Relaxed structures: Fm-3m PbS(100) on Fm-3m SrS(100)

1 cell of PbS(100) on 1 of SrS(100), with [01-1] along [011]; the film is strained by +1.4% and +1.4% in the plane and −0.2% along its normal. The learned potential PET-MAD placed the film on the substrate, for up to three pairs of terminations. DFT then relaxed up to 6 Å on each side of the interface, with the rest of the substrate held and the rest of the film rigid, and the same atoms of each slab alone.

The interface (8 Pb, 14 S and 6 Sr atoms), relaxed in r2SCAN+rVV10:
28
Lattice="4.2603 0 0 0 4.2603 0 0 0 51.84" pbc="T T F"
S 0.004 0.003 6.536
Sr 2.134 2.133 6.582
Sr 0.005 0.004 9.524
S 2.133 2.134 9.54
S 0 0 12.546
Sr 2.13 2.13 12.546
Sr 0 0 15.559
S 2.13 2.13 15.559
Sr 2.131 2.125 18.563
S 4.259 4.258 18.572
S 2.128 2.125 21.565
Sr 4.259 4.254 21.588
Pb 2.121 2.123 24.561
S 0.022 4.254 24.559
S 2.146 2.116 27.53
Pb 4.251 4.257 27.532
Pb 2.126 2.119 30.5
S 4.257 4.249 30.5
S 2.126 2.119 33.467
Pb 4.257 4.249 33.467
Pb 2.126 2.119 36.433
S 4.257 4.249 36.433
S 2.126 2.119 39.399
Pb 4.257 4.249 39.399
Pb 2.129 2.119 42.511
S 0.003 4.246 42.547
S 2.132 2.117 45.271
Pb 0 4.246 45.304

The strained slab of Fm-3m PbS(100) alone (8 Pb and 8 S atoms), relaxed in r2SCAN+rVV10:
16
Lattice="4.2603 0 0 0 4.2603 0 0 0 34.56" pbc="T T F"
Pb 2.049 2.103 6.926
S 0.089 4.257 6.96
S 2.159 2.116 9.687
Pb 0.008 4.249 9.722
Pb 2.126 2.119 12.831
S 4.257 4.249 12.831
S 2.126 2.119 15.797
Pb 4.257 4.249 15.797
Pb 2.126 2.119 18.764
S 4.257 4.249 18.764
S 2.126 2.119 21.73
Pb 4.257 4.249 21.73
Pb 2.129 2.119 24.841
S 0.003 4.246 24.878
S 2.132 2.117 27.602
Pb 0 4.246 27.634
